Relaxed structures from a DFT study of an O vacancy near the interface of amorphous HfO2 on amorphous In3GaZn2O8

They can include metastable forms and reference structures, such as a clean host or a free molecule. Learned potentials proposed many of the starting structures, and made any amorphous part.

A reaction's end (Ga10H2Hf40In30O159Zn20, charge +2), relaxed in r2SCAN:
261
Lattice="11 0 0 0 11 0 0 0 26.6804" pbc="T T T"
H 7.33 3.347 0.056
In 1.766 9.242 0.176
O 5.053 10.837 0.48
O 4.542 4.93 0.585
O 3.493 8.105 0.604
Ga 0.807 4.105 0.757
O 10.484 5.388 0.945
In 9.577 1.83 0.974
O 0.546 7.689 1.027
Zn 5.047 1.709 1.116
O 7.431 9.625 1.513
O 8.973 7.415 1.636
O 0.517 2.592 1.835
O 7.013 5.575 1.754
In 9.67 9.452 1.772
O 0.711 10.148 1.818
O 1.954 5.001 1.984
In 3.696 6.364 1.983
In 4.713 9.435 1.962
In 1.781 0.941 2.07
Zn 5.746 4.168 2.102
Zn 7.195 0.411 2.282
Zn 7.127 7.782 2.297
O 3.536 2.103 2.38
O 6.431 2.349 2.35
In 8.922 5.271 2.431
Ga 0.792 6.439 2.408
O 9.217 0.407 2.475
O 9.119 3.195 2.799
O 5.221 7.609 2.844
O 3.059 10.388 2.932
O 2.202 7.331 3.211
Zn 3.067 3.746 3.337
O 4.598 4.974 3.485
O 5.736 10.706 3.471
O 10.591 5.919 3.692
In 1.528 9.18 3.729
Zn 4.196 0.816 3.833
Zn 7.617 2.498 3.937
O 10.311 9.115 3.895
In 10.979 3.39 4.012
O 0.69 1.258 4.204
O 8.006 5.672 4.357
O 7.332 8.173 4.41
In 9.914 0.146 4.534
In 5.691 6.475 4.667
In 9.313 7.383 4.708
O 1.862 3.871 4.809
O 7.95 0.707 4.889
In 6.626 9.912 5.254
O 3.487 1.331 5.477
O 7.048 3.118 5.695
O 9.817 3.644 5.686
O 3.817 6.869 5.71
O 1.835 9.227 5.775
Ga 8.119 4.647 5.918
In 1.538 1.196 6.228
In 2.596 5.223 6.239
O 4.737 9.684 6.27
O 6.345 5.563 6.389
O 10.671 0.068 6.505
Ga 3.354 8.436 6.548
O 9.839 7.989 6.591
Ga 4.256 0.383 6.888
In 7.623 1.401 6.948
Zn 5.504 3.58 6.901
Zn 0.316 9.187 6.996
O 7.446 10.304 7.139
O 5.563 1.547 7.395
O 3.828 4.218 7.521
O 8.832 5.306 7.509
O 1.006 5.547 7.475
In 10.592 3.98 7.706
O 2.728 0.288 7.876
O 0.865 2.261 7.939
Ga 9.139 7.054 7.982
O 9.071 2.313 8.078
Zn 6.344 6.074 8.211
O 2.868 8.091 8.296
In 10.325 0.588 8.574
O 6.33 4.077 8.801
O 7.528 7.567 8.765
O 0.505 9.772 8.865
Zn 1.479 6.732 8.983
In 7.029 9.69 9.079
O 10.43 7.03 9.3
Zn 5.404 1.309 9.414
Zn 2.136 1.948 9.381
In 2.644 9.812 9.527
In 4.31 4.461 9.585
O 4.963 10.373 9.582
O 7.277 1.168 9.668
In 8.02 3.362 9.744
O 9.061 10.033 9.713
O 10.056 4.24 9.818
O 3.99 2.441 9.906
O 5.278 6.421 9.856
O 2.646 5.656 10.25
Ga 10.521 8.809 10.27
O 10.431 1.206 10.532
O 1.351 8.039 10.727
O 2.319 0.462 10.759
Ga 9.81 5.919 10.794
In 7.016 7.086 11.031
In 3.757 7.22 11.098
In 8.514 0.563 11.235
O 1.66 2.966 11.217
O 8.013 5.275 11.162
O 6.66 9.119 11.167
O 9.177 7.676 11.344
In 10.606 3.039 11.598
O 3.555 9.171 11.626
Ga 5.157 10.138 11.565
O 8.487 2.693 11.755
Zn 0.761 0.402 11.857
In 3.57 1.923 11.96
O 4.064 4.088 12.101
In 2.038 4.802 12.126
O 10.811 9.711 12.091
O 5.445 0.89 12.24
O 10.879 5.256 12.194
O 5.388 6.799 12.561
In 1.361 8.38 12.81
Zn 8.076 4.228 12.889
O 8.072 10.723 13.042
In 9.134 8.818 13.111
O 10.835 1.535 13.179
O 2.579 6.609 13.235
Ga 5.006 5.123 13.255
O 2.637 1.027 13.633
O 5.215 9.869 13.717
O 6.424 4.116 13.785
O 10.717 7.536 13.897
O 1.238 3.956 13.986
Zn 5.86 8.058 14.041
O 7.718 7.719 14.07
Hf 6.383 0.414 14.224
O 9.211 4.628 14.412
Hf 10.987 5.62 14.381
Zn 3.398 10.385 14.396
Zn 9.783 0.757 14.678
Hf 1.19 2.064 14.716
O 2.24 8.799 14.728
O 4.358 5.313 15.009
O 5.217 1.949 15.084
Hf 3.16 6.987 15.342
O 0.508 0.007 15.416
O 8.114 0.367 15.415
Zn 8.291 6.75 15.567
O 10.414 2.454 15.709
Hf 5.858 3.902 15.746
O 4.888 8.014 15.735
O 1.494 5.939 15.859
O 5.864 10.79 16.226
O 2.459 2.425 16.28
O 9.996 5.973 16.283
O 7.519 2.777 16.365
Hf 9.235 3.911 16.428
O 7.03 5.418 16.39
O 3.148 10.725 16.385
Hf 1.345 9.768 16.674
Hf 4.362 1.259 16.835
O 7.635 7.953 17.067
Hf 7.829 0.901 17.319
O 2.524 7.823 17.328
O 10.826 8.284 17.348
Hf 5.834 8.979 17.288
O 4.748 3.425 17.368
O 0.087 4.111 17.644
Hf 0.613 6.397 17.659
O 9.561 10.682 17.697
Hf 1.933 3.278 17.981
O 5.97 1.303 18.319
O 8.612 4.614 18.27
Hf 9.076 8.802 18.321
O 9.161 2.008 18.444
Hf 7.068 6.014 18.362
O 5.298 7.323 18.411
O 7.273 10.066 18.525
O 1.35 10.613 18.531
O 3.36 1.893 18.691
O 2.171 5.173 18.724
O 4.599 9.809 18.777
O 0.794 2.071 19.153
Hf 3.5 8.069 19.183
Hf 10.421 0.501 19.378
Hf 5.226 3.01 19.415
Hf 10.009 3.657 19.486
O 6.067 4.787 19.47
O 10.665 5.877 19.545
O 8.335 7.181 19.476
O 1.461 7.713 19.77
Hf 2.6 0.533 20.032
O 10.127 9.362 19.965
Hf 6.251 0.026 20.159
O 6.801 2.27 20.534
Hf 1.536 5.777 20.65
O 3.664 6.618 20.601
O 4.555 1.051 20.744
O 2.957 9.589 20.783
O 9.823 1.981 20.912
O 8.724 4.483 20.856
O 0.73 0.108 21.041
O 0.556 3.996 21.011
O 8.025 10.855 21.035
O 4.258 3.737 21.094
Hf 9.316 6.389 21.137
Hf 0.715 9.021 21.257
O 2.347 1.921 21.55
O 5.845 9.662 21.721
O 0.146 6.979 21.937
Hf 0.448 2.132 22.032
Hf 7.445 3.405 22.024
Hf 4.428 5.534 22.141
O 7.963 7.629 22.055
O 6.452 5.136 22.428
O 2.333 5.652 22.548
Hf 7.929 9.601 22.549
Hf 4.078 2.216 22.585
Hf 4.012 9.291 22.621
O 10.051 9.39 22.77
O 2.006 8.595 22.881
O 6.087 2.173 23.131
O 9.016 5.538 23.093
O 3.949 0.193 23.192
O 4.753 7.395 23.216
O 4.145 4.106 23.6
O 0.509 0.709 23.713
O 0.326 3.278 23.744
Hf 7.338 6.546 23.753
O 8.406 2.994 23.872
Hf 1.47 6.902 23.85
O 8.448 10.979 24.173
O 7.261 8.512 24.348
O 3.033 2.037 24.512
Hf 9.847 4.365 24.538
Hf 10.341 10.257 24.597
Hf 7.153 1.587 24.819
O 3.81 9.296 24.829
O 6.053 10.916 24.832
O 5.803 5.87 25.032
O 0.047 5.977 24.964
O 2.91 6.275 25.162
O 0.541 8.564 25.215
Hf 4.068 0.34 25.267
Hf 1.023 1.891 25.287
Hf 4.497 7.483 25.392
Hf 3.893 3.993 25.555
O 8.484 6.024 25.552
O 5.205 2.345 25.895
Hf 7.171 9.71 26.11
O 10.711 0.576 26.181
O 10.373 3.177 26.162
O 2.03 3.556 26.197
O 9.223 9.124 26.188
H 7.644 3.868 26.298
Hf 10.096 7.164 26.396
O 2.327 0.352 26.453
O 7.804 1.006 26.674
Zn 6.794 6.104 26.671
O 6.061 8.072 26.656

A reaction's end (Ga10H2Hf40In30O159Zn20, charge +2), relaxed in r2SCAN:
261
Lattice="11 0 0 0 11 0 0 0 26.6804" pbc="T T T"
H 9.909 4.169 0.143
O 4.31 5.674 0.329
In 1.759 9.16 0.262
O 5.084 10.955 0.47
O 3.52 8.212 0.729
Ga 1.018 4.138 0.893
O 10.51 5.255 0.871
In 9.574 1.763 0.997
Zn 5.112 1.814 1.085
O 0.471 7.619 1.082
O 7.079 5.182 1.344
Zn 6.912 7.266 1.361
O 8.871 7.288 1.51
O 7.417 9.668 1.474
O 0.553 2.549 1.723
In 9.587 9.348 1.812
O 0.678 10.141 1.832
In 1.861 0.912 1.947
In 4.904 9.457 1.944
O 1.983 5.049 2.141
In 3.711 6.463 2.134
Zn 7.22 0.36 2.429
O 3.557 2.133 2.388
Zn 5.958 4.08 2.424
In 8.907 5.253 2.39
O 9.229 0.36 2.503
O 6.458 2.232 2.511
Ga 0.807 6.503 2.528
O 5.451 7.546 2.727
O 9.189 3.181 2.809
O 3.119 10.39 2.861
O 2.2 7.397 3.309
Zn 3.143 3.694 3.459
O 4.654 4.971 3.471
O 5.75 10.643 3.561
O 10.521 5.941 3.68
In 1.54 9.286 3.721
Zn 4.213 0.799 3.818
O 10.271 9.063 3.878
Zn 7.76 2.454 4.007
In 0.002 3.366 4.037
O 0.694 1.264 4.197
O 7.904 5.622 4.247
In 9.94 0.108 4.547
In 5.786 6.573 4.683
In 9.242 7.375 4.739
O 1.867 3.905 4.843
O 7.989 0.677 4.935
O 7.288 8.102 4.859
In 6.631 9.93 5.37
O 3.491 1.35 5.457
O 7.054 3.099 5.699
O 9.79 3.663 5.661
O 3.847 6.909 5.669
O 1.853 9.3 5.757
Ga 8.082 4.656 5.888
In 1.54 1.208 6.228
In 2.613 5.277 6.271
O 4.731 9.721 6.33
O 6.326 5.518 6.381
O 10.687 0.068 6.51
Ga 3.358 8.466 6.529
O 9.9 7.988 6.585
Ga 4.243 0.427 6.899
Zn 5.5 3.596 6.909
In 7.619 1.432 6.994
Zn 0.352 9.191 7.009
O 7.476 10.358 7.221
O 5.554 1.577 7.411
O 8.839 5.354 7.441
O 3.824 4.24 7.53
O 0.995 5.57 7.468
In 10.576 4.004 7.695
O 2.714 0.32 7.879
O 0.856 2.289 7.918
Ga 9.143 7.088 7.968
O 9.081 2.342 8.087
Zn 6.357 6.079 8.197
O 2.827 8.109 8.257
In 10.319 0.598 8.572
O 6.336 4.094 8.806
O 7.527 7.576 8.756
O 0.5 9.788 8.87
Zn 1.461 6.744 8.99
In 7.024 9.692 9.117
O 10.416 7.042 9.299
Zn 5.408 1.316 9.436
Zn 2.126 1.965 9.364
In 2.641 9.818 9.522
In 4.315 4.474 9.595
O 4.959 10.384 9.591
O 7.282 1.201 9.688
O 9.057 10.044 9.734
In 8.013 3.37 9.766
O 10.04 4.262 9.806
O 5.269 6.443 9.836
O 3.984 2.453 9.889
O 2.64 5.667 10.24
Ga 10.513 8.819 10.271
O 10.433 1.222 10.523
O 2.31 0.475 10.736
O 1.341 8.041 10.713
Ga 9.796 5.928 10.793
In 7.005 7.081 11.025
In 3.75 7.22 11.106
O 1.652 2.981 11.195
O 8.001 5.274 11.17
O 6.642 9.112 11.181
In 8.53 0.578 11.252
O 9.162 7.68 11.341
In 10.602 3.051 11.595
O 3.536 9.177 11.611
Ga 5.142 10.142 11.572
O 8.488 2.703 11.769
Zn 0.765 0.403 11.852
In 3.556 1.933 11.937
O 4.058 4.097 12.077
In 2.027 4.809 12.115
O 10.806 9.712 12.085
O 5.433 0.906 12.227
O 10.866 5.258 12.188
O 5.38 6.787 12.545
In 1.344 8.369 12.797
Zn 8.055 4.23 12.902
O 8.073 10.721 13.049
In 9.129 8.815 13.111
O 10.81 1.529 13.156
O 2.574 6.61 13.211
Ga 4.987 5.12 13.254
O 2.6 1.008 13.575
O 5.202 9.871 13.681
O 6.399 4.109 13.79
O 10.71 7.527 13.889
O 1.226 3.95 13.968
Zn 5.865 8.064 13.992
O 7.715 7.706 14.059
Hf 6.36 0.435 14.211
Zn 3.375 10.378 14.336
O 9.193 4.625 14.417
Hf 10.975 5.613 14.384
Zn 9.761 0.743 14.665
Hf 1.171 2.052 14.687
O 2.228 8.785 14.703
O 4.316 5.305 14.994
O 5.194 1.946 15.084
Hf 3.14 6.992 15.343
O 8.072 0.446 15.405
O 0.467 10.966 15.38
Zn 8.283 6.726 15.556
O 10.417 2.445 15.674
O 4.889 7.991 15.679
Hf 5.815 3.907 15.754
O 1.488 5.928 15.855
O 2.451 2.393 16.232
O 5.846 10.778 16.179
O 9.995 5.975 16.272
O 3.105 10.733 16.298
O 7.478 2.817 16.385
Hf 9.242 3.888 16.424
O 6.951 5.459 16.378
Hf 1.347 9.758 16.645
Hf 4.328 1.225 16.827
O 7.635 7.968 17.036
Hf 5.809 8.958 17.199
Hf 7.781 0.932 17.319
O 4.658 3.429 17.344
O 2.52 7.833 17.32
O 10.805 8.307 17.37
O 0.118 4.12 17.606
Hf 0.635 6.436 17.657
O 9.487 10.697 17.66
Hf 1.992 3.323 17.913
O 8.609 4.648 18.229
O 5.921 1.284 18.299
O 9.223 2.075 18.29
Hf 7.052 6.027 18.337
Hf 9.037 8.823 18.313
O 5.297 7.388 18.42
O 4.489 9.905 18.545
O 7.229 10.049 18.529
O 1.28 10.684 18.477
O 3.346 1.897 18.674
O 2.178 5.18 18.741
Hf 10.47 0.566 19.238
O 0.87 2.152 19.152
Hf 3.567 8.147 19.292
Hf 5.217 3.003 19.4
Hf 10.028 3.679 19.435
O 5.989 4.817 19.384
O 10.666 5.864 19.512
O 8.332 7.198 19.46
O 1.448 7.715 19.728
O 9.993 9.48 20.014
Hf 5.931 10.735 20.046
Hf 2.501 0.652 20.061
O 6.805 2.385 20.468
Hf 1.51 5.788 20.632
O 4.504 1.04 20.727
O 3.606 6.628 20.666
O 2.729 9.684 20.71
O 9.808 1.94 20.757
O 8.704 4.504 20.753
O 5.146 9.086 20.945
O 0.645 0.185 21.008
O 4.289 3.687 21.127
O 0.463 4 21.086
Hf 9.28 6.375 21.092
Hf 0.707 9.072 21.176
O 7.361 10.713 21.413
O 2.299 1.934 21.697
Hf 7.43 3.461 21.931
O 0.088 6.992 21.887
Hf 0.338 2.15 22.053
O 7.979 7.63 22.052
Hf 4.39 5.489 22.168
O 6.399 5.183 22.383
O 2.26 5.622 22.528
Hf 3.935 9.114 22.55
Hf 4.14 2.137 22.611
Hf 8.223 9.52 22.64
O 1.979 8.558 22.807
O 10.236 9.412 22.82
O 8.844 5.457 23.03
O 4.14 0.018 23.115
O 6.151 2.313 23.222
O 4.87 7.348 23.28
O 8.782 2.693 23.353
O 4.033 4.05 23.604
O 0.689 0.63 23.712
Hf 7.219 6.595 23.769
Hf 1.376 6.878 23.792
O 0.349 3.195 23.892
O 8.628 10.931 24.24
O 7.357 8.62 24.292
Hf 9.699 4.315 24.405
Hf 7.466 1.634 24.632
O 3.244 1.848 24.589
Hf 10.519 10.264 24.682
O 6.136 0.107 24.853
O 10.958 5.905 24.872
O 3.756 9.153 24.862
O 5.764 5.756 25.018
O 2.817 6.288 25.034
Hf 4.127 0.067 25.239
Hf 1.264 1.834 25.22
H 7.668 3.6 25.21
O 0.578 8.507 25.247
O 8.454 6.09 25.469
Hf 3.849 4.279 25.562
Hf 4.493 7.338 25.592
O 10.787 0.738 26.138
Hf 7.279 9.87 26.085
O 9.838 3.33 26.243
O 2.021 3.583 26.181
Zn 6.791 4.574 26.218
O 9.311 9.155 26.237
O 5.273 3.097 26.34
Hf 10.046 7.102 26.336
O 2.354 0.256 26.456
O 6.081 8.241 26.546
O 7.869 1.039 26.581

A reaction's end (Ga10H2Hf40In30O159Zn20, charge +2), relaxed in r2SCAN:
261
Lattice="11 0 0 0 11 0 0 0 26.6804" pbc="T T T"
O 7.692 0.772 0.005
In 1.692 9.042 0.183
O 4.157 5.582 0.41
O 10.234 4.971 0.484
O 4.865 0.036 0.567
In 9.355 1.863 0.819
Ga 0.828 4.104 0.761
O 3.461 8.176 0.76
O 0.49 2.27 0.902
O 0.59 7.273 0.911
Zn 5.036 1.898 1.095
O 6.955 5.329 1.492
O 8.952 7.275 1.502
Zn 6.945 7.415 1.497
O 7.396 9.538 1.51
In 9.531 9.408 1.762
O 0.63 9.972 1.768
In 4.817 9.458 1.932
In 1.712 0.865 1.973
Zn 7.162 0.37 2.224
In 3.731 6.446 2.182
In 8.884 5.232 2.275
O 9.194 0.429 2.405
O 3.44 2.11 2.37
O 1.48 4.634 2.396
O 6.481 2.304 2.459
Zn 5.902 4.118 2.524
Ga 0.777 6.403 2.504
O 9.292 3.204 2.74
O 5.384 7.581 2.812
O 3.014 10.351 2.893
O 2.163 7.239 3.315
O 4.521 4.937 3.534
O 5.742 10.69 3.481
Zn 3.101 3.562 3.604
O 10.45 5.961 3.655
In 1.492 9.163 3.705
Zn 4.16 0.758 3.756
O 0.695 1.475 3.932
Zn 7.801 2.449 3.939
O 10.248 9.124 3.857
In 0.034 3.655 4.03
O 7.893 5.652 4.216
In 9.995 0.243 4.42
In 5.792 6.608 4.721
In 9.208 7.432 4.712
O 8.035 0.71 4.907
O 7.265 8.147 4.862
O 1.888 3.773 5.095
In 6.637 10.006 5.305
O 3.523 1.437 5.382
O 7.088 3.127 5.644
O 9.819 3.732 5.661
O 3.872 6.931 5.698
O 1.84 9.18 5.718
Ga 8.096 4.692 5.855
In 1.577 1.556 6.131
O 4.71 9.795 6.251
O 10.826 0.248 6.366
In 2.669 5.32 6.357
O 6.328 5.519 6.39
O 9.891 8.076 6.549
Ga 3.379 8.505 6.529
Ga 4.228 0.494 6.845
Zn 5.537 3.622 6.916
Zn 0.344 9.313 6.93
In 7.646 1.466 6.953
O 7.462 10.397 7.183
O 5.569 1.612 7.374
O 8.845 5.434 7.405
O 1.015 5.661 7.483
O 3.855 4.234 7.583
In 10.579 4.104 7.702
O 2.703 0.438 7.824
O 0.875 2.408 7.936
Ga 9.159 7.17 7.941
O 9.102 2.381 8.058
Zn 6.417 6.095 8.209
O 2.893 8.167 8.272
In 10.407 0.695 8.513
O 7.541 7.627 8.742
O 6.373 4.119 8.808
O 0.512 9.857 8.804
Zn 1.483 6.827 9.011
In 7.041 9.74 9.094
O 10.415 7.096 9.287
Zn 5.425 1.345 9.397
Zn 2.176 2.027 9.35
In 2.668 9.896 9.477
In 4.362 4.506 9.638
O 4.958 10.425 9.578
O 7.298 1.228 9.674
O 9.083 10.085 9.703
In 8.04 3.385 9.764
O 10.049 4.309 9.799
O 5.313 6.464 9.849
O 4.026 2.484 9.912
O 2.674 5.725 10.249
Ga 10.525 8.877 10.245
O 10.46 1.265 10.493
O 2.329 0.52 10.721
O 1.331 8.113 10.686
Ga 9.81 5.974 10.79
In 7.035 7.127 11.036
In 3.801 7.267 11.103
In 8.562 0.599 11.226
O 1.684 3.02 11.199
O 8.02 5.31 11.175
O 6.647 9.155 11.155
O 9.173 7.723 11.344
In 10.633 3.086 11.589
O 3.541 9.213 11.607
Ga 5.15 10.178 11.569
Zn 0.782 0.437 11.83
O 8.522 2.727 11.76
In 3.583 1.957 11.954
O 4.089 4.133 12.081
In 2.056 4.85 12.116
O 10.82 9.754 12.082
O 5.451 0.923 12.244
O 10.892 5.293 12.176
O 5.414 6.823 12.564
In 1.372 8.412 12.786
Zn 8.076 4.252 12.894
O 8.091 10.754 13.03
In 9.155 8.85 13.119
O 10.839 1.55 13.151
O 2.6 6.647 13.211
Ga 5.023 5.149 13.263
O 2.632 1.03 13.601
O 5.212 9.882 13.691
O 6.424 4.119 13.794
O 10.736 7.556 13.879
O 1.242 3.976 13.967
Zn 5.879 8.085 14.042
O 7.738 7.755 14.085
Hf 6.389 0.419 14.227
O 9.216 4.653 14.405
Hf 10.994 5.64 14.377
Zn 3.393 10.396 14.39
Zn 9.785 0.758 14.661
Hf 1.186 2.075 14.693
O 2.241 8.808 14.717
O 4.353 5.32 15.005
O 5.222 1.941 15.084
Hf 3.166 7.009 15.339
O 0.515 0.011 15.405
O 8.12 0.368 15.417
Zn 8.294 6.744 15.563
O 10.412 2.454 15.675
O 4.901 8.013 15.725
Hf 5.849 3.894 15.755
O 1.504 5.949 15.852
O 5.858 10.761 16.202
O 2.467 2.379 16.25
O 10.009 5.977 16.276
O 7.515 2.777 16.368
Hf 9.243 3.909 16.419
O 7.03 5.41 16.386
O 3.151 10.696 16.387
Hf 1.336 9.778 16.684
Hf 4.36 1.231 16.827
O 7.649 7.925 17.081
Hf 7.843 0.897 17.325
O 2.535 7.821 17.324
O 10.836 8.275 17.35
Hf 5.854 8.956 17.287
O 4.694 3.41 17.355
O 0.123 4.102 17.607
Hf 0.624 6.389 17.658
O 9.579 10.675 17.686
Hf 1.976 3.266 17.947
O 8.644 4.608 18.248
O 5.949 1.275 18.293
Hf 9.086 8.803 18.325
O 9.194 2.009 18.413
Hf 7.091 5.989 18.361
O 5.304 7.295 18.403
O 7.288 10.06 18.5
O 1.36 10.626 18.546
O 3.36 1.858 18.703
O 2.187 5.141 18.749
O 4.65 9.777 18.793
O 0.837 2.106 19.144
Hf 3.512 8.058 19.188
Hf 10.466 0.502 19.365
Hf 5.207 2.97 19.405
O 6.076 4.731 19.428
Hf 10.062 3.63 19.474
O 10.674 5.813 19.541
O 8.361 7.159 19.488
O 1.455 7.677 19.745
O 10.142 9.376 19.951
Hf 2.581 0.563 20.113
Hf 6.215 10.973 20.144
O 6.785 2.191 20.479
Hf 1.511 5.743 20.641
O 3.668 6.632 20.627
O 4.525 1.011 20.788
O 8.709 4.437 20.78
O 2.947 9.571 20.767
O 9.891 1.927 20.865
O 7.993 10.813 21.005
O 0.732 0.105 21.066
O 4.297 3.651 21.124
O 0.488 3.982 21.142
Hf 9.281 6.324 21.155
Hf 0.734 9.013 21.223
O 2.3 1.93 21.699
O 5.829 9.603 21.706
Hf 7.422 3.382 21.917
O 0.103 6.957 21.902
Hf 4.402 5.476 22.129
O 7.971 7.591 22.064
Hf 0.375 2.132 22.18
O 6.4 5.132 22.342
O 2.3 5.587 22.515
Hf 7.938 9.558 22.509
Hf 4.028 9.153 22.642
Hf 4.115 2.116 22.662
O 10.063 9.397 22.732
O 2.006 8.53 22.841
O 6.137 2.091 23.149
O 8.825 5.407 23.091
O 3.911 0.063 23.203
O 4.904 7.28 23.244
O 8.662 2.737 23.401
O 4.14 4.038 23.612
O 0.712 0.604 23.761
Hf 7.151 6.579 23.752
Hf 1.376 6.847 23.778
O 0.207 3.132 24.095
H 6.311 3.804 24.229
O 8.453 10.903 24.154
O 7.232 8.555 24.308
H 7.01 3.965 24.435
Hf 10.412 10.231 24.547
Hf 9.584 4.321 24.582
Hf 7.44 1.613 24.73
O 3.25 1.935 24.748
O 10.89 5.932 24.79
O 3.801 9.115 24.847
O 6.026 0.073 24.924
O 2.813 6.268 25.023
O 5.734 5.784 25.14
O 0.51 8.488 25.191
Hf 4.037 0.079 25.297
Hf 1.168 1.785 25.411
O 8.349 6.041 25.482
Hf 3.843 4.212 25.565
Hf 4.452 7.298 25.64
O 10.427 0.762 25.923
O 8.427 3.196 25.951
Hf 7.225 9.767 26.039
O 1.992 3.686 26.128
O 9.256 9.094 26.181
O 5.394 3.121 26.322
Hf 10.003 7.062 26.275
O 2.18 0.137 26.413
Zn 6.855 4.64 26.384
O 5.967 8.258 26.657
